Relaxed structures from a DFT study of an adlayer of Cp on Si-terminated IrSi(011) (axes b < a < c)

They can include metastable forms and reference structures, such as a clean host or a free molecule. Learned potentials proposed many of the starting structures, and made any amorphous part.

A slab (C20H20Ir48Si48), relaxed in rev-vdW-DF2 with the first 48 atoms held:
136
Lattice="13.176 0 0 -5.5698 11.9409 0 0 0 25" pbc="T T F"
Si 6.923 2.416 6
Si -0.296 2.818 6
Si 2.237 5.401 6
Si 8.194 5.803 6
Si -2.449 8.386 6
Si 3.507 8.788 6
Si 6.04 11.371 6
Si -1.179 11.774 6
Ir 0.398 0.6 6.788
Ir 4.62 2.107 6.788
Ir 8.888 3.585 6.788
Ir -0.066 5.092 6.788
Ir 4.201 6.571 6.788
Ir 8.423 8.078 6.788
Ir -0.485 9.556 6.788
Ir 3.737 11.063 6.788
Ir 6.696 0.194 7.05
Ir 10.963 1.672 7.05
Ir 2.009 3.179 7.05
Ir 6.277 4.657 7.05
Ir -2.677 6.164 7.05
Ir 1.59 7.643 7.05
Ir 5.812 9.15 7.05
Ir -3.096 10.628 7.05
Si 2.703 0.961 7.837
Si 8.66 1.364 7.837
Si 11.193 3.947 7.837
Si 3.973 4.349 7.837
Si 6.506 6.932 7.837
Si -0.713 7.334 7.837
Si 1.82 9.917 7.837
Si 7.777 10.319 7.837
Si 12.434 0.724 8.916
Si 5.215 1.126 8.916
Si 7.747 3.709 8.916
Si 0.528 4.111 8.916
Si 3.061 6.694 8.916
Si 9.018 7.096 8.916
Si -1.625 9.68 8.916
Si 4.331 10.082 8.916
Ir 10.131 0.415 9.704
Ir 1.222 1.894 9.704
Ir 5.444 3.401 9.704
Ir 9.712 4.879 9.704
Ir 0.758 6.386 9.704
Ir 5.025 7.864 9.704
Ir -3.929 9.371 9.704
Ir 0.339 10.849 9.704
Ir 7.526 1.525 9.946
Ir -1.361 2.965 9.873
Ir 2.825 4.484 9.932
Ir 7.112 5.935 9.879
Ir -1.866 7.463 9.886
Ir 2.427 8.937 9.934
Ir 6.627 10.446 9.929
Ir -2.261 11.907 9.883
Si 3.485 2.265 10.696
Si 9.544 2.642 10.674
Si -1.184 5.249 10.686
Si 4.839 5.625 10.678
Si 7.297 8.232 10.701
Si 0.137 8.6 10.701
Si 2.613 11.229 10.691
Si -4.534 11.589 10.675
Si 0.093 2.015 11.889
Si 5.991 2.385 11.882
Si 8.541 4.957 11.91
Si 1.339 5.424 11.889
Si 3.898 8.001 11.891
Si -3.347 8.363 11.899
Si -0.833 10.952 11.894
Si 5.157 11.367 11.891
Ir 10.917 1.758 12.427
Ir 6.76 0.152 12.469
Ir 6.203 4.715 12.488
Ir -2.605 6.128 12.465
Ir -3.153 10.69 12.489
Ir 2.067 3.197 12.581
Ir 3.616 5.741 12.646
Ir 1.575 7.72 12.59
Ir 5.881 9.158 12.595
Ir 7.417 11.704 12.639
Ir 4.091 1.212 12.665
Ir 8.227 2.671 12.675
Ir -0.572 4.214 12.686
Ir 7.911 7.174 12.661
Ir -1.084 8.708 12.66
Ir 3.231 10.21 12.691
Si 1.792 0.886 13.542
Si 4.355 3.514 13.549
Si 10.329 3.883 13.497
Si -0.406 6.496 13.542
Si 5.61 6.853 13.546
Si 8.178 9.481 13.546
Si 0.879 9.927 13.549
Si 9.035 0.531 13.559
C 2.082 3.155 14.788
C 1.51 7.731 14.803
C 5.917 9.121 14.803
C 8.468 2.77 14.871
H 7.468 3.138 15.138
H 1.344 3.906 15.092
H 2.501 7.377 15.114
H 5.185 9.878 15.112
C 8.816 1.349 15.336
C 1.75 1.727 15.279
C 3.518 3.452 15.297
C 9.635 3.656 15.295
C 0.347 6.835 15.288
C 5.588 7.69 15.29
C 1.173 9.159 15.305
C 7.359 9.413 15.299
H 0.755 1.62 15.743
H 9.366 4.636 15.721
H 7.984 0.82 15.831
H 3.626 4.431 15.797
H 0.664 5.898 15.777
H 4.608 7.587 15.784
H 2.014 9.677 15.8
H 7.476 10.387 15.804
C 2.91 1.333 16.127
C 10.067 1.503 16.124
C 3.877 2.272 16.132
C 10.511 2.777 16.113
C 6.761 7.286 16.115
C -0.505 7.728 16.124
C 7.73 8.223 16.114
C -0.054 8.998 16.131
H 2.978 0.363 16.624
H 10.581 0.664 16.597
H 4.84 2.174 16.639
H 11.436 3.125 16.578
H 6.833 6.311 16.604
H -1.419 7.385 16.613
H 8.701 8.12 16.602
H -0.549 9.835 16.626

A slab (C30H30Ir48Si48), relaxed in rev-vdW-DF2 with the first 48 atoms held:
156
Lattice="13.176 0 0 -5.5698 11.9409 0 0 0 25" pbc="T T F"
Si 6.923 2.416 6
Si -0.296 2.818 6
Si 2.237 5.401 6
Si 8.194 5.803 6
Si -2.449 8.386 6
Si 3.507 8.788 6
Si 6.04 11.371 6
Si -1.179 11.774 6
Ir 0.398 0.6 6.788
Ir 4.62 2.107 6.788
Ir 8.888 3.585 6.788
Ir -0.066 5.092 6.788
Ir 4.201 6.571 6.788
Ir 8.423 8.078 6.788
Ir -0.485 9.556 6.788
Ir 3.737 11.063 6.788
Ir 6.696 0.194 7.05
Ir 10.963 1.672 7.05
Ir 2.009 3.179 7.05
Ir 6.277 4.657 7.05
Ir -2.677 6.164 7.05
Ir 1.59 7.643 7.05
Ir 5.812 9.15 7.05
Ir -3.096 10.628 7.05
Si 2.703 0.961 7.837
Si 8.66 1.364 7.837
Si 11.193 3.947 7.837
Si 3.973 4.349 7.837
Si 6.506 6.932 7.837
Si -0.713 7.334 7.837
Si 1.82 9.917 7.837
Si 7.777 10.319 7.837
Si 12.434 0.724 8.916
Si 5.215 1.126 8.916
Si 7.747 3.709 8.916
Si 0.528 4.111 8.916
Si 3.061 6.694 8.916
Si 9.018 7.096 8.916
Si -1.625 9.68 8.916
Si 4.331 10.082 8.916
Ir 10.131 0.415 9.704
Ir 1.222 1.894 9.704
Ir 5.444 3.401 9.704
Ir 9.712 4.879 9.704
Ir 0.758 6.386 9.704
Ir 5.025 7.864 9.704
Ir -3.929 9.371 9.704
Ir 0.339 10.849 9.704
Ir 7.499 1.476 9.945
Ir 11.793 2.957 9.904
Ir 2.824 4.484 9.878
Ir -1.874 7.446 9.945
Ir 2.42 8.928 9.904
Ir 6.627 10.455 9.878
Ir 3.331 0.013 9.95
Ir 7.134 5.983 9.951
Si 3.492 2.297 10.691
Si 9.496 2.637 10.686
Si -1.192 5.246 10.683
Si 4.82 5.625 10.68
Si 7.295 8.268 10.69
Si 0.123 8.607 10.687
Si 2.611 11.216 10.684
Si -4.553 11.596 10.68
Si 0.103 1.997 11.877
Si 6.005 2.355 11.872
Si 8.561 4.908 11.872
Si 1.359 5.356 11.852
Si 3.906 7.968 11.877
Si -3.367 8.325 11.871
Si -0.811 10.879 11.873
Si 5.161 11.327 11.852
Ir 6.19 4.677 12.447
Ir -3.182 10.647 12.447
Ir 10.973 1.701 12.462
Ir 2.114 3.148 12.462
Ir 1.6 7.671 12.462
Ir 5.918 9.119 12.462
Ir 6.705 0.158 12.729
Ir 4.064 1.06 12.705
Ir 8.3 2.668 12.702
Ir -0.584 4.208 12.652
Ir 3.625 5.717 12.675
Ir -2.667 6.127 12.725
Ir 7.868 7.03 12.704
Ir -1.073 8.639 12.703
Ir 3.218 10.179 12.653
Ir 7.428 11.687 12.675
Si 4.263 3.516 13.479
Si 8.068 9.485 13.479
Si 9.108 0.465 13.551
Si 1.739 0.928 13.612
Si 10.258 3.831 13.562
Si -0.264 6.434 13.551
Si 5.543 6.897 13.611
Si 0.884 9.802 13.564
C 11.159 1.69 14.613
C 1.788 7.66 14.613
C 4.782 1.232 14.735
C 8.587 7.199 14.733
C 6.23 0.825 14.754
H 12.189 1.394 14.844
C -3.141 6.789 14.752
H 2.817 7.366 14.843
C 10.138 0.704 15.219
C 6.958 2.048 15.154
C 4.712 2.693 15.193
C 0.769 6.672 15.219
C -2.411 8.01 15.152
C 8.521 8.66 15.191
H 4.147 0.514 15.268
C 10.835 3.07 15.254
H 7.951 6.483 15.266
C 1.462 9.039 15.255
H 8.022 2.102 15.359
H 1.204 5.677 15.419
H 10.245 5.913 15.388
H -1.347 8.061 15.359
H 5.003 11.649 15.421
H 0.872 11.89 15.391
C 6.11 3.064 15.463
H -1.425 3.628 15.522
C -3.257 9.028 15.461
H 2.377 9.598 15.524
C 1.59 1.084 15.563
C 5.397 7.059 15.562
H 5.575 9.333 15.726
H 1.748 3.357 15.751
H 6.427 4.054 15.795
H -2.937 10.016 15.794
H 2.621 0.814 15.867
H 6.426 6.78 15.865
H 3.964 2.927 15.966
H 7.775 8.893 15.966
C 1.277 2.44 16.104
C 5.099 8.424 16.091
H 4.395 5.103 16.209
H -4.965 11.053 16.189
C 0.657 0.19 16.312
C 4.457 6.182 16.322
C 9.644 1.414 16.429
C 10 2.717 16.432
C 0.274 7.38 16.43
C 0.627 8.684 16.433
C 0.32 2.327 17.066
C 4.143 8.33 17.056
C -0.062 0.933 17.198
H 9.024 0.941 17.194
H 9.714 3.436 17.204
H -0.345 6.905 17.195
C 3.749 6.94 17.203
H 0.34 9.402 17.206
H -0.106 3.147 17.646
H 3.726 9.159 17.628
H 12.362 0.555 17.89
H 2.995 6.576 17.901

A slab (C30H30Ir48Si48), relaxed in rev-vdW-DF2 with the first 48 atoms held:
156
Lattice="13.176 0 0 -5.5698 11.9409 0 0 0 25" pbc="T T F"
Si 6.923 2.416 6
Si -0.296 2.818 6
Si 2.237 5.401 6
Si 8.194 5.803 6
Si -2.449 8.386 6
Si 3.507 8.788 6
Si 6.04 11.371 6
Si -1.179 11.774 6
Ir 0.398 0.6 6.788
Ir 4.62 2.107 6.788
Ir 8.888 3.585 6.788
Ir -0.066 5.092 6.788
Ir 4.201 6.571 6.788
Ir 8.423 8.078 6.788
Ir -0.485 9.556 6.788
Ir 3.737 11.063 6.788
Ir 6.696 0.194 7.05
Ir 10.963 1.672 7.05
Ir 2.009 3.179 7.05
Ir 6.277 4.657 7.05
Ir -2.677 6.164 7.05
Ir 1.59 7.643 7.05
Ir 5.812 9.15 7.05
Ir -3.096 10.628 7.05
Si 2.703 0.961 7.837
Si 8.66 1.364 7.837
Si 11.193 3.947 7.837
Si 3.973 4.349 7.837
Si 6.506 6.932 7.837
Si -0.713 7.334 7.837
Si 1.82 9.917 7.837
Si 7.777 10.319 7.837
Si 12.434 0.724 8.916
Si 5.215 1.126 8.916
Si 7.747 3.709 8.916
Si 0.528 4.111 8.916
Si 3.061 6.694 8.916
Si 9.018 7.096 8.916
Si -1.625 9.68 8.916
Si 4.331 10.082 8.916
Ir 10.131 0.415 9.704
Ir 1.222 1.894 9.704
Ir 5.444 3.401 9.704
Ir 9.712 4.879 9.704
Ir 0.758 6.386 9.704
Ir 5.025 7.864 9.704
Ir -3.929 9.371 9.704
Ir 0.339 10.849 9.704
Ir -1.38 2.966 9.913
Ir 2.823 4.489 9.87
Ir 7.114 5.933 9.875
Ir 2.429 8.936 9.909
Ir 6.635 10.456 9.883
Ir 3.321 0.002 9.998
Ir 7.505 1.485 9.95
Ir -1.845 7.497 9.981
Si 3.501 2.302 10.68
Si 9.498 2.648 10.702
Si -1.233 5.27 10.72
Si 4.814 5.63 10.681
Si 7.294 8.235 10.657
Si 0.145 8.633 10.69
Si 2.613 11.228 10.684
Si -4.543 11.582 10.723
Si 0.103 2.005 11.862
Si 6.007 2.378 11.867
Si 8.568 4.948 11.892
Si 1.342 5.374 11.859
Si 3.889 7.982 11.883
Si -3.374 8.351 11.894
Si -0.812 10.905 11.893
Si 5.182 11.364 11.857
Ir 2.125 3.178 12.438
Ir 6.211 4.727 12.431
Ir 5.892 9.139 12.435
Ir 10.98 1.731 12.483
Ir 1.571 7.686 12.456
Ir -2.622 6.113 12.603
Ir 7.869 7.133 12.624
Ir 6.708 0.17 12.737
Ir 4.071 1.106 12.711
Ir 8.295 2.689 12.714
Ir -0.57 4.203 12.659
Ir 3.62 5.742 12.683
Ir 3.233 10.207 12.652
Ir -3.132 10.631 12.662
Ir 7.444 11.697 12.7
Ir -1.128 8.64 12.784
Si 4.294 3.545 13.458
Si 8.034 9.424 13.488
Si 9.12 0.491 13.554
Si 1.718 1.021 13.616
Si 10.24 3.898 13.588
Si -0.326 6.443 13.582
Si 5.594 6.893 13.572
Si 0.94 9.81 13.555
C 11.161 1.714 14.631
C 1.773 7.638 14.606
C 4.777 1.26 14.749
C 6.218 0.819 14.764
H 2.796 7.311 14.832
C -3.034 10.166 14.788
H 12.193 1.429 14.868
C -1.922 9.177 14.872
C 6.976 2.027 15.147
C 10.149 0.718 15.233
C 4.75 2.734 15.178
C 0.737 6.678 15.228
C 1.498 9.028 15.249
C -4.306 9.43 15.234
H 4.134 0.577 15.319
C 10.819 3.084 15.269
H 1.929 3.678 15.316
H -1.008 9.537 15.347
H -2.838 11.092 15.338
H 8.037 2.054 15.365
C 6.157 3.074 15.431
H 1.157 5.679 15.435
C -2.512 7.945 15.397
H 5.009 11.659 15.424
H 0.847 11.881 15.4
H -1.455 3.661 15.536
C 5.668 7.021 15.531
H 2.437 9.558 15.5
C 1.595 1.431 15.553
H -1.96 7.036 15.62
C 9.33 8.09 15.619
H 6.504 4.06 15.741
H 6.703 6.66 15.68
H 6.01 9.276 15.678
H 2.618 1.147 15.872
C 1.416 2.885 15.856
H 4.021 3.005 15.956
H 8.677 7.308 16.007
C 5.455 8.409 16.03
H 8.23 9.938 15.967
H 4.538 5.145 16.199
C 4.668 6.219 16.289
C 9.646 1.419 16.442
C 9.984 2.729 16.442
C 0.284 7.4 16.447
C 0.659 0.773 16.515
C 0.684 8.69 16.45
H -5.034 11.641 16.622
C 0.53 3.029 16.88
C 4.436 8.406 16.934
C 3.951 7.047 17.098
H 9.031 0.94 17.208
H 9.685 3.448 17.208
H -0.308 6.939 17.241
H 0.464 9.405 17.248
C 0.067 1.718 17.294
H 0.221 3.974 17.328
H 4.039 9.279 17.453
H 3.13 6.752 17.751
H -0.644 1.53 18.097

A slab (C30H30Ir48Si48), relaxed in rev-vdW-DF2 with the first 48 atoms held:
156
Lattice="13.176 0 0 -5.5698 11.9409 0 0 0 25" pbc="T T F"
Si 6.923 2.416 6
Si -0.296 2.818 6
Si 2.237 5.401 6
Si 8.194 5.803 6
Si -2.449 8.386 6
Si 3.507 8.788 6
Si 6.04 11.371 6
Si -1.179 11.774 6
Ir 0.398 0.6 6.788
Ir 4.62 2.107 6.788
Ir 8.888 3.585 6.788
Ir -0.066 5.092 6.788
Ir 4.201 6.571 6.788
Ir 8.423 8.078 6.788
Ir -0.485 9.556 6.788
Ir 3.737 11.063 6.788
Ir 6.696 0.194 7.05
Ir 10.963 1.672 7.05
Ir 2.009 3.179 7.05
Ir 6.277 4.657 7.05
Ir -2.677 6.164 7.05
Ir 1.59 7.643 7.05
Ir 5.812 9.15 7.05
Ir -3.096 10.628 7.05
Si 2.703 0.961 7.837
Si 8.66 1.364 7.837
Si 11.193 3.947 7.837
Si 3.973 4.349 7.837
Si 6.506 6.932 7.837
Si -0.713 7.334 7.837
Si 1.82 9.917 7.837
Si 7.777 10.319 7.837
Si 12.434 0.724 8.916
Si 5.215 1.126 8.916
Si 7.747 3.709 8.916
Si 0.528 4.111 8.916
Si 3.061 6.694 8.916
Si 9.018 7.096 8.916
Si -1.625 9.68 8.916
Si 4.331 10.082 8.916
Ir 10.131 0.415 9.704
Ir 1.222 1.894 9.704
Ir 5.444 3.401 9.704
Ir 9.712 4.879 9.704
Ir 0.758 6.386 9.704
Ir 5.025 7.864 9.704
Ir -3.929 9.371 9.704
Ir 0.339 10.849 9.704
Ir 7.506 1.502 9.884
Ir -1.375 2.965 9.921
Ir 2.824 4.493 9.895
Ir 7.112 5.944 9.889
Ir -1.863 7.479 9.883
Ir 2.429 8.934 9.897
Ir 6.624 10.458 9.874
Ir -2.256 11.925 9.931
Si 3.483 2.295 10.703
Si 9.508 2.638 10.698
Si -1.195 5.28 10.668
Si 4.814 5.626 10.721
Si 7.305 8.243 10.678
Si 0.136 8.605 10.717
Si 2.61 11.234 10.704
Si -4.547 11.59 10.699
Si 0.117 2.039 11.892
Si 6.048 2.464 11.924
Si 8.585 5.031 11.902
Si 1.382 5.449 11.928
Si 3.896 8.009 11.933
Si -3.321 8.417 11.902
Si -0.774 10.989 11.912
Si 5.156 11.41 11.903
Ir 5.918 9.18 12.445
Ir 6.808 0.232 12.498
Ir 2.131 3.219 12.532
Ir 6.251 4.792 12.491
Ir -2.558 6.191 12.482
Ir 1.564 7.766 12.51
Ir 10.968 1.764 12.558
Ir -0.548 4.24 12.62
Ir -3.099 10.704 12.576
Ir 4.131 1.253 12.665
Ir 8.321 2.793 12.674
Ir 3.648 5.778 12.744
Ir 7.923 7.223 12.674
Ir -1.042 8.745 12.719
Ir 3.241 10.214 12.698
Ir 7.446 11.736 12.67
Si 10.31 3.989 13.527
Si 8.104 9.506 13.533
Si 9.002 0.564 13.556
Si 1.816 0.992 13.558
Si 4.342 3.533 13.596
Si -0.339 6.529 13.6
Si 5.634 6.938 13.621
Si 0.942 9.944 13.586
C 10.973 1.795 14.762
C -3.153 10.689 14.781
H 11.977 1.444 15.034
H -2.164 10.311 15.072
C 2.111 0.172 15.294
C 9.835 0.896 15.274
C 10.648 3.216 15.274
C -4.313 9.803 15.282
H -0.253 5.022 15.45
H 5.885 8.451 15.445
C 4.591 3.601 15.506
C -0.337 6.123 15.521
H 8.064 6.84 15.548
C 5.83 7.348 15.537
C 0.96 9.826 15.5
H 5.254 4.48 15.59
H 0.376 8.897 15.63
H 3.051 8.924 15.589
H -2.603 6.376 15.695
H -3.994 8.853 15.74
H 4.59 11.88 15.711
H 2.968 0.678 15.761
H -1.685 3.726 15.764
H 6.151 1.984 15.866
H 2.589 4.583 15.992
C 7.095 6.732 16.037
C 2.351 9.648 16
C 9.011 1.776 16.143
C 9.446 3.052 16.13
C -1.622 6.591 16.117
C 0.913 0.018 16.16
C 5.195 2.411 16.158
C 3.3 3.793 16.219
C 8.051 10.693 16.157
H 1.766 6.508 16.302
C 0.404 10.903 16.349
H -0.608 11.291 16.264
C 0.698 6.662 16.436
C 4.812 6.919 16.527
H 3.765 7.208 16.495
H 8.961 3.885 16.641
H 0.466 0.851 16.708
H 8.127 1.424 16.67
H 7.167 10.348 16.7
C 2.557 10.506 17.039
C 4.36 1.986 17.149
C 3.181 2.836 17.18
C 6.818 6.011 17.16
C -1.345 7.338 17.224
C 1.346 11.274 17.263
C 0.091 7.361 17.435
C 5.407 6.142 17.473
H 3.474 10.601 17.622
H 7.533 5.435 17.747
H 4.529 1.141 17.818
H 2.344 2.719 17.869
H -2.078 7.836 17.859
H 6.789 0.08 18.047
H 0.596 7.892 18.242
H 4.908 5.667 18.317

A slab (C30H30Ir48Si48), relaxed in rev-vdW-DF2 with the first 48 atoms held:
156
Lattice="13.176 0 0 -5.5698 11.9409 0 0 0 25" pbc="T T F"
Si 6.923 2.416 6
Si -0.296 2.818 6
Si 2.237 5.401 6
Si 8.194 5.803 6
Si -2.449 8.386 6
Si 3.507 8.788 6
Si 6.04 11.371 6
Si -1.179 11.774 6
Ir 0.398 0.6 6.788
Ir 4.62 2.107 6.788
Ir 8.888 3.585 6.788
Ir -0.066 5.092 6.788
Ir 4.201 6.571 6.788
Ir 8.423 8.078 6.788
Ir -0.485 9.556 6.788
Ir 3.737 11.063 6.788
Ir 6.696 0.194 7.05
Ir 10.963 1.672 7.05
Ir 2.009 3.179 7.05
Ir 6.277 4.657 7.05
Ir -2.677 6.164 7.05
Ir 1.59 7.643 7.05
Ir 5.812 9.15 7.05
Ir -3.096 10.628 7.05
Si 2.703 0.961 7.837
Si 8.66 1.364 7.837
Si 11.193 3.947 7.837
Si 3.973 4.349 7.837
Si 6.506 6.932 7.837
Si -0.713 7.334 7.837
Si 1.82 9.917 7.837
Si 7.777 10.319 7.837
Si 12.434 0.724 8.916
Si 5.215 1.126 8.916
Si 7.747 3.709 8.916
Si 0.528 4.111 8.916
Si 3.061 6.694 8.916
Si 9.018 7.096 8.916
Si -1.625 9.68 8.916
Si 4.331 10.082 8.916
Ir 10.131 0.415 9.704
Ir 1.222 1.894 9.704
Ir 5.444 3.401 9.704
Ir 9.712 4.879 9.704
Ir 0.758 6.386 9.704
Ir 5.025 7.864 9.704
Ir -3.929 9.371 9.704
Ir 0.339 10.849 9.704
Ir 7.506 1.502 9.884
Ir -1.375 2.965 9.921
Ir 2.824 4.493 9.895
Ir 7.112 5.944 9.889
Ir -1.863 7.479 9.883
Ir 2.428 8.934 9.897
Ir 6.624 10.459 9.874
Ir -2.256 11.925 9.932
Si 3.482 2.295 10.704
Si 9.509 2.638 10.699
Si -1.195 5.28 10.669
Si 4.814 5.626 10.721
Si 7.304 8.244 10.678
Si 0.136 8.606 10.718
Si 2.61 11.235 10.704
Si -4.547 11.59 10.7
Si 0.117 2.042 11.893
Si 6.047 2.466 11.924
Si 8.585 5.033 11.902
Si 1.381 5.452 11.929
Si 3.896 8.011 11.933
Si -3.322 8.419 11.902
Si -0.774 10.992 11.912
Si 5.156 11.413 11.903
Ir 5.918 9.182 12.444
Ir 6.808 0.235 12.498
Ir 2.131 3.221 12.533
Ir 6.251 4.794 12.491
Ir -2.559 6.193 12.483
Ir 1.564 7.769 12.512
Ir 10.968 1.768 12.561
Ir -0.548 4.242 12.622
Ir -3.1 10.706 12.577
Ir 4.131 1.256 12.667
Ir 8.321 2.795 12.674
Ir 3.647 5.78 12.744
Ir 7.922 7.225 12.675
Ir -1.043 8.747 12.719
Ir 3.241 10.216 12.698
Ir 7.445 11.739 12.67
Si 10.309 3.994 13.528
Si 8.102 9.508 13.533
Si 9.002 0.566 13.557
Si 1.816 0.994 13.558
Si 4.342 3.536 13.597
Si -0.341 6.533 13.6
Si 5.632 6.941 13.62
Si 0.941 9.947 13.586
C 10.969 1.802 14.766
C -3.158 10.69 14.782
H 11.973 1.454 15.038
H -2.17 10.311 15.075
C 2.108 0.174 15.295
C 9.832 0.901 15.275
C 10.639 3.223 15.277
C -4.319 9.806 15.283
H 5.885 8.456 15.44
C 4.594 3.608 15.507
H -0.286 5.039 15.46
C -0.343 6.143 15.522
C 5.824 7.354 15.535
C 0.954 9.838 15.501
H 5.259 4.485 15.59
H 8.056 6.836 15.557
H 0.378 8.903 15.631
H 3.051 8.954 15.604
H -2.602 6.444 15.716
H -4.002 8.856 15.743
H 4.588 11.885 15.714
H 2.965 0.679 15.763
H -1.697 3.733 15.772
H 6.149 1.986 15.866
H 2.592 4.591 15.989
C 7.085 6.734 16.043
C 2.342 9.671 16.01
C 9.003 1.779 16.141
C 9.433 3.056 16.127
C -1.613 6.64 16.129
C 0.907 0.022 16.159
C 5.194 2.415 16.157
C 3.302 3.8 16.217
C 8.044 10.697 16.155
H 1.775 6.489 16.281
C 0.383 10.91 16.346
H -0.631 11.29 16.253
C 0.712 6.662 16.427
C 4.8 6.934 16.524
H 3.755 7.226 16.487
H 8.943 3.889 16.635
H 0.461 0.855 16.705
H 8.118 1.424 16.666
H 7.159 10.354 16.696
C 2.535 10.531 17.049
C 4.356 1.989 17.146
C 3.179 2.842 17.177
C 6.801 6.022 17.17
C -1.31 7.378 17.235
C 1.316 11.29 17.265
C 0.129 7.372 17.432
C 5.39 6.16 17.477
H 3.447 10.635 17.638
H 4.521 1.142 17.812
H 7.513 5.447 17.763
H 2.34 2.726 17.863
H -2.027 7.891 17.877
H 6.749 0.096 18.048
H 0.653 7.893 18.234
H 4.886 5.693 18.323

A slab (C40H40Ir48Si48), relaxed in rev-vdW-DF2 with the first 48 atoms held:
176
Lattice="13.176 0 0 -5.5698 11.9409 0 0 0 25" pbc="T T F"
Si 6.923 2.416 6
Si -0.296 2.818 6
Si 2.237 5.401 6
Si 8.194 5.803 6
Si -2.449 8.386 6
Si 3.507 8.788 6
Si 6.04 11.371 6
Si -1.179 11.774 6
Ir 0.398 0.6 6.788
Ir 4.62 2.107 6.788
Ir 8.888 3.585 6.788
Ir -0.066 5.092 6.788
Ir 4.201 6.571 6.788
Ir 8.423 8.078 6.788
Ir -0.485 9.556 6.788
Ir 3.737 11.063 6.788
Ir 6.696 0.194 7.05
Ir 10.963 1.672 7.05
Ir 2.009 3.179 7.05
Ir 6.277 4.657 7.05
Ir -2.677 6.164 7.05
Ir 1.59 7.643 7.05
Ir 5.812 9.15 7.05
Ir -3.096 10.628 7.05
Si 2.703 0.961 7.837
Si 8.66 1.364 7.837
Si 11.193 3.947 7.837
Si 3.973 4.349 7.837
Si 6.506 6.932 7.837
Si -0.713 7.334 7.837
Si 1.82 9.917 7.837
Si 7.777 10.319 7.837
Si 12.434 0.724 8.916
Si 5.215 1.126 8.916
Si 7.747 3.709 8.916
Si 0.528 4.111 8.916
Si 3.061 6.694 8.916
Si 9.018 7.096 8.916
Si -1.625 9.68 8.916
Si 4.331 10.082 8.916
Ir 10.131 0.415 9.704
Ir 1.222 1.894 9.704
Ir 5.444 3.401 9.704
Ir 9.712 4.879 9.704
Ir 0.758 6.386 9.704
Ir 5.025 7.864 9.704
Ir -3.929 9.371 9.704
Ir 0.339 10.849 9.704
Ir 3.325 0.005 9.944
Ir 7.526 1.51 9.936
Ir 2.836 4.497 9.947
Ir 7.108 5.939 9.924
Ir -1.873 7.458 9.875
Ir 6.63 10.441 9.947
Ir -1.362 2.972 9.981
Ir 2.431 8.948 9.993
Si -4.545 11.602 10.648
Si 3.459 2.283 10.702
Si 9.552 2.641 10.68
Si -1.194 5.259 10.68
Si 4.854 5.636 10.687
Si 7.274 8.23 10.718
Si 0.141 8.587 10.691
Si 2.594 11.229 10.7
Si 5.961 2.341 11.766
Si 1.27 5.324 11.799
Si 5.117 11.265 11.784
Si 0.058 1.872 11.907
Si 8.504 4.917 11.889
Si 3.88 7.894 11.905
Si -3.41 8.297 11.882
Si -0.835 10.891 11.86
Ir -2.66 6.072 12.399
Ir -3.198 10.626 12.395
Ir 6.657 0.167 12.604
Ir 10.9 1.598 12.589
Ir 1.965 3.118 12.644
Ir 6.199 4.605 12.582
Ir 1.514 7.575 12.605
Ir -1.14 8.674 12.621
Ir 4.053 1.105 12.712
Ir 8.213 2.659 12.652
Ir -0.618 4.081 12.716
Ir 3.529 5.638 12.681
Ir 7.828 7.125 12.676
Ir 5.793 9.109 12.731
Ir 3.162 10.071 12.728
Ir 7.367 11.55 12.738
Si 8.895 0.506 13.362
Si 4.199 3.483 13.395
Si -0.594 6.523 13.454
Si 10.24 3.875 13.624
Si 8.174 9.365 13.616
Si 0.815 9.781 13.62
Si 1.762 0.757 13.669
Si 5.568 6.787 13.695
C 6.454 1.167 14.575
C 7.233 2.451 14.602
C 6.284 3.588 14.647
C 1.76 4.188 14.6
C 2.557 5.465 14.638
C 5.514 10.178 14.626
C 6.309 11.453 14.634
C 10.944 0.666 14.679
C 5.006 1.514 14.674
C 0.316 4.544 14.667
C 1.613 6.623 14.667
C 4.074 10.536 14.688
C 9.564 0.083 15.015
C 4.915 3.005 15.019
C 0.252 6.029 15.021
H -3.254 7.446 15.098
H 6.589 4.438 15.246
H 6.798 0.433 15.312
H 4.418 0.847 15.307
H 11.256 1.512 15.295
H -0.307 3.902 15.299
H 1.915 7.458 15.303
H 3.445 9.894 15.31
H 8.013 2.491 15.36
H 2.071 3.465 15.36
H 3.349 5.491 15.394
H 5.816 9.461 15.394
H -0.178 10.982 15.382
H 7.112 11.519 15.376
H 8.905 4.584 15.462
H -1.586 8.774 15.534
C 8.61 9.248 15.514
C 0.325 10.007 15.521
H -3.8 10.054 15.534
C 1.897 0.971 15.624
H 2.597 1.829 15.577
C 9.921 4.153 15.582
C 5.639 6.978 15.667
H 6.412 7.771 15.671
H -2.137 6.109 15.78
C 9.266 7.939 15.809
H 3.73 8.218 15.863
H 9.138 0.332 15.995
H 4.542 3.278 16.017
H -0.084 6.265 16.033
C -0.662 9.027 16.047
H 0.003 2.163 16.12
C -2.341 5.138 16.208
C 4.38 7.468 16.299
H -2.115 11.334 16.26
C 0.725 1.414 16.436
H 9.348 2.123 16.51
C -3.01 11.902 16.51
C 9.946 3.024 16.564
H 7.108 5.509 16.616
C 6.114 5.948 16.637
C 1.353 10.075 16.598
H 2.196 10.761 16.621
C 7.742 9.461 16.715
H 7.162 10.357 16.914
C 8.869 7.492 17.032
C -0.244 8.566 17.257
C -1.822 4.638 17.36
H 9.193 6.571 17.512
C 4.146 6.784 17.451
C 0.75 0.786 17.644
C 10.794 3.322 17.585
C 7.939 8.447 17.599
C 1.011 9.21 17.596
C 5.232 5.849 17.67
C -3.678 11.835 17.692
H -0.779 7.854 17.887
H -1.107 5.138 18.015
H 3.281 6.913 18.102
H 11.007 2.682 18.442
H 0.033 0.933 18.453
H 1.57 9.054 18.518
H -3.412 11.197 18.535
H 5.351 5.217 18.551
H 7.471 8.36 18.58
